Relaxed point defects in Ba2Sb2S5 (Pca21)

Each is one defect in a periodic cell, named by the atoms that it adds and removes. Nearby atoms may have rearranged, and its site needn't be the most stable one. Unless it was free, the lattice is the bulk crystal's, which may come from another functional.

One interstitial Ba atom (Ba17S40Sb16, charge +2), loosely relaxed in r2SCAN+rVV10:
73
Lattice="0 9.3036 0 0 0 12.2001 18.1248 0 0" pbc="T T T"
Ba 10.411 4.582 0.136
Ba 1.391 4.726 0.086
Ba 1.258 9.293 0.07
Sb 4.351 2.43 0.747
S 4.718 4.809 0.927
Sb 13.38 6.813 0.988
S 13.639 4.446 1.186
S 5.215 8.615 1.327
S 14.308 0.644 1.399
Sb 6.811 1.22 1.925
Sb 15.899 8.031 1.991
S 2.398 2.21 2.111
S 11.213 2.237 2.148
S 2.155 6.986 2.195
S 11.345 7.153 2.169
Sb 6.845 6.899 2.32
Sb 15.846 2.364 2.434
S 8.47 8.786 2.767
S 17.526 0.515 2.87
Sb 9.141 2.586 3.325
S 9.057 4.989 3.252
Sb 0.161 6.594 3.515
Ba 3.717 4.67 3.801
S 0.31 4.217 3.874
Ba 12.165 4.669 4.184
Ba 3.375 9.12 4.202
Ba 12.241 0.135 4.269
S 14.72 2.277 4.596
S 5.864 6.966 4.561
S 5.67 2.201 4.725
S 14.528 6.994 4.788
S 10.018 2.339 5.567
S 1.032 7.243 5.673
S 1.245 1.559 5.867
S 10.313 7.377 6.001
Ba 7.796 9.284 6.07
Ba 16.643 9.282 6.083
Ba 16.134 4.57 6.186
Ba 7.843 4.775 6.234
Ba 1.601 4.45 6.842
Sb 4.77 2.457 6.978
S 4.589 4.873 7.055
Sb 13.627 6.89 7.087
S 13.245 4.515 7.292
S 12.88 0.738 7.419
S 3.956 8.683 7.555
Sb 2.223 1.14 8.071
Sb 11.24 8.232 8.131
S 6.756 2.182 8.226
S 15.813 2.205 8.289
S 6.882 7.077 8.259
S 15.688 7.105 8.29
Sb 11.315 2.505 8.482
Sb 2.446 7.05 8.704
S 9.577 0.656 8.92
S 0.629 8.723 9.028
S 9.076 4.349 9.357
S 18.028 4.939 9.354
Sb 8.962 6.75 9.449
Sb 17.889 2.513 9.463
Ba 5.957 4.634 10.236
Ba 14.741 0.109 10.413
Ba 14.798 4.643 10.358
Ba 5.871 9.193 10.385
S 3.354 2.351 10.713
S 12.321 2.383 10.699
S 3.385 7.048 10.883
S 12.493 6.994 10.904
S 17.123 2.362 11.727
S 8.077 6.97 11.685
S 7.8 1.958 12.003
S 16.847 7.353 12.04
Ba 10.353 0.031 12.164

One interstitial Ba atom (Ba17S40Sb16, charge +1, atomic moments summing to 0.5 μB), loosely relaxed in r2SCAN+rVV10:
73
Lattice="0 9.3036 0 0 0 12.2001 18.1248 0 0" pbc="T T T"
Ba 1.15 0.086 0.055
Ba 10.426 4.576 0.126
Ba 1.281 4.722 0.159
Sb 4.351 2.442 0.748
S 4.7 4.822 0.925
Sb 13.39 6.822 0.98
S 13.655 4.458 1.205
S 5.23 8.621 1.333
S 14.249 0.665 1.435
Sb 6.839 1.239 1.894
Sb 15.86 8.096 2.036
S 2.408 2.201 2.124
S 11.24 2.229 2.138
S 2.143 7.047 2.156
S 11.36 7.149 2.176
Sb 6.847 6.904 2.305
Sb 15.822 2.423 2.4
S 8.479 8.787 2.762
S 17.496 0.562 2.875
S 9.078 4.976 3.25
Sb 9.168 2.577 3.313
Sb 0.16 6.657 3.497
S 0.28 4.262 3.756
Ba 3.672 4.687 3.798
Ba 12.193 4.661 4.202
Ba 3.444 9.112 4.19
Ba 12.283 0.139 4.286
S 14.679 2.259 4.643
S 5.879 6.938 4.555
S 5.755 2.246 4.663
S 14.563 6.986 4.826
S 10.042 2.34 5.562
S 1.311 1.56 5.72
S 1.069 7.201 5.659
S 10.344 7.382 5.988
Ba 7.813 9.28 6.068
Ba 16.709 9.293 6.11
Ba 16.135 4.497 6.175
Ba 7.785 4.727 6.22
Sb 4.749 2.392 6.914
Ba 1.53 4.4 6.861
S 4.529 4.821 7.037
Sb 13.676 6.887 7.132
S 13.277 4.514 7.33
S 12.905 0.717 7.469
S 3.96 8.657 7.515
Sb 2.119 1.207 8.002
Sb 11.252 8.197 8.135
S 6.716 2.162 8.22
S 6.864 7.06 8.235
S 15.954 2.186 8.34
S 15.747 7.092 8.309
Sb 11.329 2.479 8.49
Sb 2.476 7.058 8.675
S 9.593 0.632 8.91
S 0.627 8.723 8.958
S 9.052 4.327 9.345
S 18.081 4.922 9.417
Sb 8.941 6.724 9.424
Sb 18.011 2.492 9.599
Ba 5.892 4.629 10.198
Ba 14.776 0.152 10.45
Ba 14.867 4.622 10.382
Ba 5.813 9.185 10.358
S 3.335 2.338 10.727
S 12.321 2.378 10.712
S 12.493 6.989 10.899
S 3.36 7.06 10.874
S 8.069 6.953 11.665
S 7.811 1.931 11.95
S 16.886 2.452 11.943
S 16.816 7.383 12.081
Ba 10.352 0.011 12.167

One interstitial Sb atom (Ba16S40Sb17, charge +1), loosely relaxed in r2SCAN+rVV10:
73
Lattice="0 9.3036 0 0 0 12.2001 18.1248 0 0" pbc="T T T"
Ba 1.274 9.252 0.029
Ba 10.424 4.601 0.149
Ba 1.443 4.694 0.109
Sb 4.346 2.43 0.793
S 4.732 4.798 0.91
Sb 13.384 6.831 1
S 13.656 4.46 1.213
S 5.231 8.58 1.326
S 14.284 0.674 1.412
Sb 6.814 1.214 1.899
Sb 15.853 8.066 2.027
S 2.417 2.205 2.18
S 11.202 2.257 2.157
S 11.353 7.167 2.186
Sb 6.92 6.916 2.337
S 2.165 6.952 2.255
Sb 15.849 2.388 2.448
S 8.518 8.811 2.756
S 17.517 0.514 2.884
Sb 9.134 2.614 3.347
S 9.092 5.018 3.3
Sb 0.124 6.567 3.487
S 0.06 4.085 3.801
Ba 3.921 4.794 3.92
Ba 12.222 4.674 4.213
Ba 3.508 9.117 4.186
Ba 12.238 0.173 4.29
S 14.74 2.359 4.607
S 5.996 7.049 4.605
S 5.721 2.278 4.76
S 14.482 7.06 4.835
S 10.041 2.37 5.581
S 0.88 6.93 5.716
S 1.224 1.268 5.794
Sb 1.396 3.822 5.965
S 10.324 7.451 6.048
Ba 16.517 0.021 6.141
Ba 7.794 0.059 6.128
Ba 7.83 4.767 6.299
Ba 16.275 4.768 6.354
Sb 4.647 2.583 6.968
Sb 13.58 6.902 7.137
S 4.679 4.965 7.169
S 13.282 4.526 7.335
S 12.917 0.799 7.431
S 3.893 8.511 7.447
Sb 2.249 0.969 8.078
Sb 11.252 8.322 8.17
S 6.61 2.135 8.266
S 15.896 2.326 8.303
S 6.935 7.12 8.28
S 15.62 7.2 8.366
Sb 11.342 2.578 8.503
Sb 2.244 6.751 8.508
S 9.577 0.746 8.934
S 0.568 8.625 8.971
Sb 18.048 2.728 9.337
S 9.076 4.365 9.367
S 18.022 5.135 9.54
Sb 8.993 6.778 9.476
Ba 5.911 4.633 10.199
Ba 14.85 0.219 10.443
Ba 14.882 4.687 10.413
Ba 5.75 9.145 10.358
S 12.346 2.425 10.717
S 3.282 6.885 10.695
S 3.341 2.265 10.76
S 12.51 7.016 10.923
S 17.267 2.319 11.621
S 8.091 6.971 11.706
S 7.779 1.924 11.974
S 16.812 7.366 12.097
Ba 10.363 0.05 12.158

One interstitial Sb atom (Ba16S40Sb17, charge +3), loosely relaxed in r2SCAN+rVV10:
73
Lattice="0 9.3036 0 0 0 12.2001 18.1248 0 0" pbc="T T T"
Ba 1.422 4.727 0.008
Ba 10.452 4.596 0.118
Ba 1.26 9.273 0.07
Sb 4.357 2.418 0.799
S 4.698 4.811 0.859
Sb 13.38 6.832 1
S 13.689 4.473 1.215
S 5.206 8.593 1.32
S 14.395 0.665 1.468
Sb 6.829 1.187 1.907
Sb 15.889 7.987 1.989
S 2.365 2.215 2.114
S 11.266 2.218 2.109
S 2.149 6.958 2.216
S 11.357 7.176 2.181
Sb 6.849 6.873 2.319
Sb 15.963 2.324 2.519
S 8.483 8.748 2.748
S 17.591 0.43 2.954
S 9.102 4.967 3.191
Sb 9.192 2.56 3.273
Sb 0.197 6.578 3.564
Ba 3.82 4.667 3.723
S 0.602 4.19 4.169
Ba 12.226 4.662 4.172
Ba 3.405 9.115 4.182
Ba 12.28 0.149 4.28
S 14.801 2.305 4.647
S 5.895 6.944 4.586
S 5.662 2.184 4.668
S 14.557 7.029 4.831
S 10.049 2.323 5.528
S 1.062 7.19 5.737
S 1.338 1.845 6.002
S 10.311 7.373 5.997
Ba 7.808 9.286 6.061
Ba 16.639 0.027 6.153
Ba 7.992 4.788 6.178
Ba 16.172 4.64 6.34
Sb 1.479 4.445 6.569
Sb 4.705 2.356 6.89
S 3.978 4.774 6.883
Sb 13.606 6.905 7.111
S 13.255 4.522 7.314
S 12.872 0.725 7.443
S 3.849 8.655 7.537
S 6.707 2.357 8.123
Sb 11.203 8.24 8.144
S 6.77 6.962 8.19
Sb 2.259 1.197 8.252
S 15.823 2.232 8.332
S 15.655 7.161 8.332
Sb 11.323 2.511 8.477
Sb 2.27 6.991 8.633
S 9.531 0.677 8.885
S 0.572 8.794 9.02
S 9.096 4.345 9.351
S 17.957 5.009 9.409
Sb 8.88 6.738 9.391
Sb 17.912 2.597 9.466
Ba 5.991 4.592 10.279
Ba 5.839 9.155 10.338
Ba 14.8 4.664 10.399
Ba 14.768 0.138 10.452
S 3.422 2.272 10.746
S 12.312 2.374 10.699
S 3.302 6.992 10.786
S 12.508 7.017 10.922
S 8.042 6.961 11.646
S 17.176 2.345 11.733
S 7.757 1.936 11.963
S 16.852 7.335 12.05
Ba 10.333 0.029 12.131

One interstitial Sb atom (Ba16S40Sb17, charge +5), relaxed in r2SCAN+rVV10:
73
Lattice="0 9.3036 0 0 0 12.2001 18.1248 0 0" pbc="T T T"
Ba 10.32 4.533 0.129
Ba 1.416 4.751 0.075
Sb 4.708 2.523 0.721
S 4.714 4.859 1.015
Sb 13.332 6.603 1.055
S 13.599 4.206 1.176
S 14.043 0.528 1.322
S 5.179 8.526 1.399
Sb 15.685 7.967 1.819
S 11.102 2.2 2.147
Sb 6.759 1.008 2.241
S 11.358 7.043 2.229
S 2.282 7.058 2.187
S 2.526 2.183 2.35
Sb 15.382 2.472 2.256
Sb 6.826 6.755 2.346
S 8.507 8.664 2.773
S 17.378 0.433 2.92
S 17.624 4.558 2.996
S 9.021 5.004 3.269
Sb 9.089 2.606 3.374
Sb 0.224 6.964 3.376
Sb 0.535 2.388 3.645
Ba 3.608 4.789 4.234
Ba 12.268 0.122 4.319
Ba 12.187 4.629 4.342
Ba 3.549 9.063 4.361
S 14.668 2.416 4.542
S 5.917 6.917 4.617
S 14.67 7.005 4.773
S 5.607 2.274 4.921
S 10.024 2.368 5.583
S 1.054 6.964 5.603
S 1.215 2.061 5.998
S 10.391 7.393 6.069
Ba 7.848 0.028 6.193
Ba 16.666 9.285 6.2
Ba 7.797 4.729 6.312
Ba 16.652 4.697 6.306
Sb 13.754 6.831 7.065
Sb 4.731 2.534 7.205
S 13.55 4.454 7.287
S 4.506 4.925 7.29
S 12.984 0.754 7.422
S 3.925 8.585 7.573
Sb 2.317 1.031 8.246
Sb 11.371 8.236 8.157
S 16.02 2.275 8.299
S 6.962 7.094 8.259
S 15.775 7.149 8.324
S 6.745 2.171 8.394
Sb 11.407 2.539 8.468
Sb 2.313 6.71 8.498
S 9.693 0.675 8.921
S 0.654 8.647 8.998
S 9.1 4.347 9.372
S 0.043 5.005 9.374
Sb 18.075 2.595 9.508
Sb 9.026 6.756 9.457
Ba 5.936 4.745 10.215
Ba 14.795 0.193 10.334
Ba 14.943 4.654 10.314
Ba 5.804 9.061 10.396
S 12.361 2.423 10.691
S 3.3 6.871 10.701
S 3.466 2.217 10.765
S 12.588 6.946 11
S 8.131 7.008 11.701
S 17.222 2.355 11.765
S 16.77 7.354 11.967
Ba 10.397 0.01 12.148
S 7.327 2.057 12.195
Ba 1.335 9.241 12.181

One interstitial Sb atom (Ba16S40Sb17, charge -1), loosely relaxed in r2SCAN+rVV10:
73
Lattice="0 9.3036 0 0 0 12.2001 18.1248 0 0" pbc="T T T"
Ba 10.467 4.562 0.129
Ba 1.46 4.6 0.323
Sb 13.413 6.842 0.941
Sb 4.391 2.416 0.982
S 13.621 4.461 1.137
S 4.682 4.781 1.216
S 14.216 0.738 1.255
S 5.23 8.489 1.354
Sb 6.81 1.069 1.987
Sb 15.839 8.196 2.011
S 11.196 2.206 2.129
S 11.368 7.134 2.138
S 2.401 2.066 2.236
S 2.236 7.065 2.186
Sb 15.776 2.504 2.261
Sb 6.839 6.745 2.389
S 17.461 0.672 2.767
S 8.505 8.642 2.832
Sb 9.131 2.542 3.342
S 0.03 4.416 3.286
S 9.103 4.945 3.31
Sb 0.12 6.84 3.309
Ba 12.241 0.128 4.243
Ba 12.234 4.635 4.179
Ba 3.209 4.612 4.33
Ba 3.549 9.024 4.258
S 14.699 2.404 4.468
S 5.877 6.821 4.622
S 5.655 2.253 4.85
S 14.47 6.996 4.773
S 0.79 7.365 5.541
S 10.041 2.274 5.574
Sb 1.11 1.77 5.697
S 10.359 7.395 6
Ba 16.369 0.052 6.086
Ba 16.566 4.66 6.071
Ba 7.752 9.246 6.127
Ba 7.718 4.62 6.302
S 1.327 3.908 6.848
Sb 4.656 2.432 7.127
Sb 13.67 6.738 7.095
S 13.429 4.37 7.232
S 4.694 4.822 7.324
S 12.997 0.695 7.391
S 3.924 8.349 7.449
Sb 2.275 0.803 8.137
Sb 11.33 8.195 8.12
S 6.695 2.023 8.345
S 16.059 2.406 8.26
S 6.961 7.02 8.293
S 15.729 7.069 8.266
Sb 11.401 2.494 8.458
Sb 2.194 6.573 8.589
S 9.671 0.647 8.908
S 0.558 8.478 9.031
Sb 0.1 2.783 9.328
S 9.114 4.271 9.37
Sb 9.023 6.687 9.465
S 0.018 5.164 9.819
Ba 14.974 0.214 10.345
Ba 5.898 4.551 10.347
Ba 14.985 4.647 10.361
Ba 5.682 9.045 10.358
S 12.403 2.376 10.667
S 3.323 6.763 10.743
S 3.488 2.246 10.913
S 12.528 6.995 10.862
S 17.24 2.283 11.597
S 8.134 6.895 11.706
S 7.753 1.812 12.042
S 16.778 7.407 12.104
Ba 10.366 9.296 12.149
Ba 1.291 9.248 12.172

One interstitial Sb atom (Ba16S40Sb17, charge -3), loosely relaxed in r2SCAN+rVV10:
73
Lattice="0 9.3036 0 0 0 12.2001 18.1248 0 0" pbc="T T T"
Ba 1.32 9.201 0.018
Ba 10.287 0.06 0.134
Ba 1.397 4.647 0.112
Ba 10.218 4.557 0.338
Sb 4.366 2.186 0.814
S 4.512 4.822 0.8
Sb 13.456 6.677 1.013
S 4.397 8.837 1.004
S 13.727 4.308 1.264
S 14.23 0.629 1.43
Sb 7.234 2.125 1.64
Sb 6.824 4.952 2.122
Sb 15.839 8.086 2.057
S 2.366 2.321 2.158
S 2.037 6.961 2.191
S 11.444 7.043 2.201
Sb 6.725 8.35 2.234
S 11.227 2.226 2.323
Sb 15.856 2.407 2.467
S 17.544 0.5 2.891
S 9.121 8.843 3.268
S 18.077 4.139 3.381
Sb 18.105 6.535 3.368
S 9.21 4.877 3.463
Sb 9.186 2.254 3.657
Ba 3.741 4.879 3.915
Ba 3.016 9.293 4.172
Ba 12.301 4.558 4.32
Ba 12.265 0.052 4.369
S 5.719 7.729 4.386
S 5.585 2.29 4.687
S 14.84 2.288 4.676
S 14.666 6.919 4.885
S 0.831 6.925 5.584
S 10.507 2.386 5.913
S 1.077 1.881 5.986
Ba 7.937 -0.001 6.107
S 10.463 7.261 6.146
Ba 16.726 9.224 6.162
Ba 16.787 4.458 6.337
Ba 7.873 4.552 6.256
Sb 4.641 2.468 6.899
S 4.554 4.869 7.071
Sb 13.793 6.73 7.178
S 3.769 8.535 7.338
S 13.61 4.354 7.356
S 13.063 0.603 7.588
Sb 2.179 1.106 8.052
S 6.911 7.01 8.136
S 6.635 2.078 8.18
Sb 2.249 6.745 8.348
Sb 11.377 8.094 8.264
S 15.919 2.11 8.388
S 15.809 7.065 8.407
Sb 11.479 2.413 8.548
S 0.587 8.602 8.94
S 9.742 0.59 8.978
S 9.115 4.361 9.354
S 18.08 4.838 9.416
Sb 8.955 6.758 9.4
Sb 18.014 2.438 9.535
Ba 5.899 4.527 10.21
Ba 5.589 9.033 10.234
Ba 14.888 4.528 10.417
Ba 14.77 0.053 10.503
S 3.257 6.761 10.54
S 3.274 2.162 10.733
S 12.38 2.23 10.894
S 12.512 6.853 10.962
S 7.648 1.921 11.455
S 8.031 7.056 11.595
S 17.142 2.268 11.787
S 16.812 7.326 12.119

One interstitial Sb atom (Ba16S40Sb17, charge +2, atomic moments summing to 0.5 μB), loosely relaxed in r2SCAN+rVV10:
73
Lattice="0 9.3036 0 0 0 12.2001 18.1248 0 0" pbc="T T T"
Ba 1.447 4.701 0.029
Ba 1.275 9.253 0.036
Ba 10.419 4.608 0.142
Sb 4.362 2.418 0.793
S 4.717 4.802 0.885
Sb 13.37 6.842 1.005
S 13.668 4.481 1.225
S 5.207 8.581 1.322
S 14.329 0.705 1.435
Sb 6.818 1.189 1.917
Sb 15.855 8.058 2.002
S 2.399 2.203 2.144
S 11.223 2.253 2.144
S 2.161 6.925 2.225
S 11.346 7.178 2.197
Sb 6.873 6.881 2.314
Sb 15.902 2.376 2.481
S 8.491 8.765 2.758
S 17.556 0.485 2.909
Sb 9.15 2.589 3.323
S 9.071 4.994 3.273
Sb 0.139 6.583 3.484
Ba 3.88 4.685 3.839
S 0.28 4.126 3.965
Ba 12.198 4.69 4.212
Ba 3.445 9.093 4.183
Ba 12.257 0.176 4.297
S 14.774 2.351 4.627
S 5.925 6.977 4.576
S 5.706 2.197 4.744
S 14.522 7.062 4.834
S 10.03 2.347 5.568
S 0.938 7.084 5.693
S 1.316 1.617 5.869
S 10.337 7.418 6.023
Ba 16.601 0.038 6.138
Ba 7.81 9.289 6.087
Sb 1.433 4.175 6.212
Ba 7.819 4.728 6.254
Ba 16.185 4.723 6.365
Sb 4.742 2.441 6.991
S 4.493 4.838 7.098
Sb 13.594 6.928 7.127
S 13.253 4.55 7.341
S 12.897 0.779 7.445
S 3.872 8.573 7.473
Sb 2.284 1.089 8.16
S 6.731 2.149 8.244
S 6.873 7.051 8.231
Sb 11.236 8.285 8.162
S 15.86 2.283 8.311
S 15.639 7.203 8.351
Sb 11.327 2.552 8.502
Sb 2.265 6.85 8.529
S 9.572 0.706 8.925
S 0.584 8.705 8.959
Sb 17.977 2.657 9.406
S 9.069 4.348 9.363
Sb 8.951 6.75 9.431
S 17.98 5.069 9.452
Ba 5.915 4.615 10.194
Ba 14.787 0.196 10.439
Ba 14.842 4.687 10.411
Ba 5.809 9.132 10.359
S 3.39 2.261 10.748
S 12.322 2.422 10.723
S 3.292 6.919 10.708
S 12.501 7.019 10.925
S 17.227 2.32 11.678
S 8.069 6.975 11.668
S 7.771 1.919 11.986
S 16.814 7.372 12.068
Ba 10.345 0.04 12.157

One interstitial Sb atom (Ba16S40Sb17, charge -2, atomic moments summing to 0.6 μB), loosely relaxed in r2SCAN+rVV10:
73
Lattice="0 9.3036 0 0 0 12.2001 18.1248 0 0" pbc="T T T"
Ba 1.371 4.682 0.105
Ba 10.345 9.296 0.104
Ba 10.268 4.53 0.267
Sb 4.317 2.198 0.861
S 4.474 4.833 0.876
Sb 13.45 6.679 1.01
S 4.365 8.887 1.024
S 13.703 4.307 1.223
S 14.226 0.633 1.402
Sb 7.106 2.154 1.696
Sb 15.839 8.09 2.042
S 2.314 2.31 2.161
Sb 6.77 4.994 2.236
S 2.023 6.975 2.182
S 11.442 7.017 2.217
S 11.233 2.209 2.262
Sb 6.754 8.314 2.258
Sb 15.844 2.409 2.455
S 17.535 0.512 2.875
S 9.097 8.863 3.251
S 18.096 4.149 3.388
Sb 18.102 6.547 3.375
S 9.209 4.874 3.46
Sb 9.215 2.276 3.595
Ba 3.541 4.806 3.993
Ba 3.039 9.26 4.178
Ba 12.274 0.035 4.346
Ba 12.307 4.557 4.298
S 5.742 7.67 4.39
S 5.608 2.257 4.708
S 14.826 2.285 4.661
S 14.665 6.916 4.866
S 0.878 6.918 5.58
S 10.377 2.359 5.85
S 1.137 1.883 6.003
S 10.438 7.268 6.128
Ba 16.756 9.229 6.145
Ba 7.904 9.289 6.136
Ba 7.814 4.608 6.247
Ba 16.779 4.464 6.33
Sb 4.671 2.449 6.932
S 4.562 4.85 7.086
Sb 13.789 6.735 7.155
S 13.592 4.357 7.339
S 3.804 8.538 7.346
S 13.036 0.613 7.548
Sb 2.217 1.094 8.068
S 6.663 2.086 8.218
S 6.903 7.013 8.182
Sb 11.371 8.09 8.239
S 15.932 2.114 8.364
Sb 2.283 6.745 8.36
S 15.806 7.076 8.382
Sb 11.455 2.404 8.53
S 0.608 8.601 8.924
S 9.731 0.578 8.992
S 9.122 4.343 9.322
S 18.093 4.851 9.391
Sb 8.964 6.737 9.413
Sb 18.021 2.45 9.516
Ba 5.904 4.541 10.254
Ba 5.644 9.046 10.286
Ba 14.91 4.553 10.389
Ba 14.786 0.065 10.472
S 3.283 6.77 10.556
S 3.384 2.19 10.763
S 12.374 2.284 10.832
S 12.51 6.877 10.953
S 7.784 1.951 11.575
S 8.059 6.984 11.63
S 17.152 2.278 11.769
S 16.808 7.33 12.102
Ba 1.316 9.199 12.198

One interstitial Sb atom (Ba16S40Sb17, charge -4, atomic moments summing to 0.5 μB), loosely relaxed in r2SCAN+rVV10:
73
Lattice="0 9.3036 0 0 0 12.2001 18.1248 0 0" pbc="T T T"
Ba 1.328 9.236 0.013
Ba 10.349 0.008 0.14
Ba 1.419 4.65 0.083
Ba 10.15 4.473 0.315
Sb 4.393 2.215 0.627
S 4.562 4.944 0.788
Sb 13.457 6.616 1.006
S 4.345 8.929 1.006
S 13.733 4.246 1.253
S 14.198 0.561 1.407
Sb 7.063 2.095 1.743
Sb 15.847 8.047 2.041
S 2.517 2.421 2.148
Sb 6.909 4.965 2.083
S 2.064 6.948 2.205
S 11.459 6.985 2.217
S 11.165 2.182 2.315
Sb 15.835 2.363 2.413
Sb 6.797 8.23 2.434
S 17.55 0.469 2.842
S 18.023 4.108 3.289
S 9.128 8.77 3.308
Sb 0.003 6.509 3.352
S 9.255 4.849 3.527
Sb 9.128 2.272 3.667
Ba 3.867 4.868 3.866
Ba 3.162 0.007 4.098
Ba 12.308 4.501 4.298
Ba 12.245 0.038 4.374
S 14.831 2.256 4.639
S 5.768 7.56 4.581
S 5.662 2.244 4.787
S 14.641 6.919 4.865
S 0.798 6.848 5.594
S 1.072 1.824 5.797
S 10.51 2.382 5.966
Ba 16.731 9.203 6.137
Ba 7.939 0.077 6.173
S 10.419 7.271 6.177
Ba 16.784 4.406 6.3
Ba 7.86 4.667 6.281
Sb 4.639 2.511 6.963
S 4.593 4.912 7.07
Sb 13.767 6.722 7.158
S 13.622 4.346 7.317
S 3.764 8.604 7.34
S 13.052 0.591 7.576
Sb 2.093 1.154 7.951
S 6.88 7.101 8.201
S 6.609 2.134 8.288
Sb 2.261 6.809 8.343
Sb 11.365 8.1 8.279
S 15.91 2.093 8.355
S 15.784 7.055 8.378
Sb 11.493 2.418 8.534
S 0.554 8.621 8.904
S 9.748 0.612 8.992
S 9.11 4.427 9.347
S 18.072 4.841 9.374
Sb 18.041 2.442 9.524
Sb 8.925 6.825 9.453
Ba 5.904 4.601 10.254
Ba 5.585 9.112 10.321
Ba 14.906 4.491 10.378
Ba 14.786 0.05 10.473
S 3.249 6.814 10.537
S 2.9 2.267 10.615
S 12.415 2.199 10.893
S 12.509 6.802 10.958
S 7.845 1.932 11.617
S 8.027 7.09 11.659
S 17.091 2.27 11.763
S 16.822 7.317 12.095

One interstitial S atom (Ba16S41Sb16, charge +2), loosely relaxed in r2SCAN+rVV10:
73
Lattice="0 9.3036 0 0 0 12.2001 18.1248 0 0" pbc="T T T"
S 7.794 1.454 0.008
Ba 10.585 4.755 0.036
Ba 1.359 9.299 0.037
Ba 1.361 4.682 0.191
S 7.682 3.44 0.423
Sb 4.517 2.595 1.086
Sb 13.497 6.813 1.058
S 13.697 4.438 1.191
S 14.213 0.735 1.343
S 4.441 4.966 1.283
S 5.127 8.391 1.44
Sb 15.9 8.245 2.008
S 11.083 2.362 2.09
Sb 6.739 0.762 2.21
S 2.082 7.042 2.196
S 11.426 7.197 2.191
S 2.503 2.089 2.266
Sb 15.793 2.552 2.37
Sb 6.761 6.516 2.457
S 17.532 0.7 2.832
S 8.42 8.447 2.96
Sb 8.985 2.747 3.212
S 18.102 4.271 3.267
Sb 0.034 6.682 3.377
S 9.044 5.143 3.481
Ba 12.269 0.251 4.25
Ba 3.137 4.56 4.322
Ba 12.234 4.695 4.259
Ba 3.273 9.033 4.354
S 14.787 2.458 4.572
S 5.706 6.722 4.625
S 5.569 2.136 4.843
S 14.611 7.088 4.773
S 9.888 2.313 5.451
S 0.9 6.935 5.623
S 1.35 1.858 6.02
S 10.411 7.435 6.038
Ba 16.794 0.066 6.064
Ba 16.691 4.627 6.242
Ba 7.778 9.259 6.161
Ba 7.698 4.664 6.351
Sb 13.781 6.884 7.076
Sb 4.742 2.45 7.162
S 13.545 4.508 7.272
S 4.467 4.815 7.297
S 12.979 0.783 7.382
S 3.897 8.56 7.521
Sb 2.281 1.109 8.147
Sb 11.377 8.259 8.124
S 16.017 2.283 8.257
S 6.889 7.078 8.282
S 15.817 7.194 8.272
S 6.745 2.117 8.411
Sb 11.42 2.571 8.392
Sb 2.296 6.782 8.508
S 9.713 0.718 8.883
S 0.638 8.68 8.947
S 9.107 4.416 9.349
Sb 18.08 2.641 9.441
S 0.008 5.04 9.399
Sb 8.988 6.816 9.441
Ba 5.842 4.743 10.321
Ba 14.965 4.714 10.323
Ba 14.944 0.212 10.375
Ba 5.667 9.049 10.394
S 12.444 2.493 10.605
S 3.272 6.872 10.738
S 12.726 7.087 10.934
S 3.641 2.276 10.998
S 17.233 2.342 11.685
S 8.204 7.151 11.704
Ba 10.682 0.081 12.101
S 16.846 7.455 12.097

One interstitial S atom (Ba16S41Sb16, charge -2), loosely relaxed in r2SCAN+rVV10:
73
Lattice="0 9.3036 0 0 0 12.2001 18.1248 0 0" pbc="T T T"
Ba 10.46 4.599 0.129
Ba 1.508 4.595 0.331
Sb 13.405 6.882 0.949
Sb 4.369 2.403 0.987
S 14.157 0.814 1.242
S 13.613 4.495 1.154
S 4.67 4.76 1.206
S 5.203 8.483 1.329
Sb 6.803 1.052 1.948
Sb 15.773 8.328 2.029
S 11.2 2.218 2.121
S 2.145 7.103 2.088
S 2.373 2.054 2.246
Sb 15.772 2.593 2.236
S 11.381 7.181 2.18
Sb 6.813 6.749 2.373
S 17.459 0.744 2.766
S 8.5 8.64 2.791
S 18.053 4.391 3.186
Sb 0.055 6.827 3.238
Sb 9.134 2.545 3.328
S 9.119 4.952 3.273
Ba 12.275 4.662 4.188
Ba 12.368 0.193 4.254
Ba 3.454 8.967 4.27
S 14.765 2.434 4.518
Ba 2.932 4.436 4.53
S 5.877 6.829 4.6
S 5.688 2.217 4.796
S 14.594 7.047 4.764
S 0.869 7.087 5.476
S 10.062 2.3 5.556
S 1.389 1.462 5.668
S 10.396 7.451 5.965
Ba 16.766 0.124 6.102
Ba 16.696 4.695 6.079
Ba 7.727 9.255 6.093
Ba 7.746 4.659 6.259
Sb 4.715 2.474 7.07
Sb 13.748 6.828 7.055
S 13.472 4.457 7.223
S 4.782 4.866 7.225
S 13.02 0.748 7.419
S 1.441 4.194 7.377
S 3.925 8.53 7.411
Sb 2.236 0.955 7.931
Sb 11.366 8.22 8.093
S 15.786 7.152 8.239
S 6.701 2.027 8.344
S 16.191 2.548 8.258
S 6.969 7.051 8.269
Sb 11.41 2.525 8.443
Sb 1.781 6.484 8.578
S 9.706 0.67 8.899
S 0.335 8.949 8.972
Sb 0.19 2.973 9.411
S 9.106 4.313 9.355
Sb 9.027 6.726 9.453
S 18.021 5.402 10.021
Ba 15.049 0.336 10.304
Ba 5.826 4.567 10.283
Ba 14.916 4.709 10.332
Ba 5.57 9.003 10.3
S 3.227 6.596 10.601
S 12.401 2.434 10.66
S 3.459 2.211 10.907
S 12.493 7.023 10.877
S 17.052 2.489 11.706
S 8.116 6.911 11.683
S 7.722 1.781 11.991
Ba 1.14 0.088 12.141
S 16.696 7.53 12.12
Ba 10.356 0.002 12.155
